Relaxed surfaces of MgGeP2 (I-42d)

Miller indices refer to the conventional cell with roughly a = 5.7 Å, c = 10.6 Å. A slab's termination, or an adsorbate's site, needn't be the most stable one. Unless it was free, the lattice is the bulk crystal's, which may come from another functional.

A (001) slab (12 Ge, 12 Mg and 24 P atoms), relaxed in r2SCAN:
48
Lattice="5.7648 0 0 0 11.5297 0 0 0 30.2424" pbc="T T F"
P 3.814 2.291 7.071
P 2.014 3.592 7.115
Ge 0.02 2.92 8.434
Mg 3.145 0.425 8.572
Mg 2.715 5.511 8.569
Ge 5.036 8.026 8.76
P 4.56 10.094 9.642
P 1.194 1.392 9.811
P 4.597 4.399 9.843
P 1.252 7.248 9.777
Mg 2.899 2.888 11.054
Mg 2.882 8.674 11.09
Ge 0.076 5.781 11.189
Ge 0.028 11.463 11.153
P 4.326 1.237 12.423
P 1.504 4.492 12.482
P 4.365 7.075 12.463
P 1.471 10.219 12.495
Mg 0.022 2.854 13.745
Ge 2.904 0 13.802
Ge 2.945 5.77 13.79
Mg 0.032 8.644 13.844
P 1.624 1.441 15.121
P 4.195 4.299 15.1
P 1.679 7.206 15.121
P 4.195 10.113 15.143
Ge 2.904 2.883 16.44
Mg 0.032 5.768 16.398
Mg 0.022 0.028 16.497
Ge 2.945 8.643 16.453
P 1.471 4.193 17.747
P 4.326 1.645 17.819
P 4.365 7.337 17.779
P 1.504 9.92 17.76
Ge 0.028 2.949 19.09
Ge 0.076 8.631 19.054
Mg 2.882 5.738 19.152
Mg 2.899 11.524 19.188
P 1.194 1.49 20.432
P 4.597 10.013 20.4
P 1.252 7.164 20.465
P 4.56 4.319 20.601
Ge 5.036 6.386 21.483
Mg 3.145 2.457 21.67
Mg 2.715 8.901 21.674
Ge 0.02 11.492 21.808
P 2.014 10.82 23.127
P 3.814 0.591 23.171
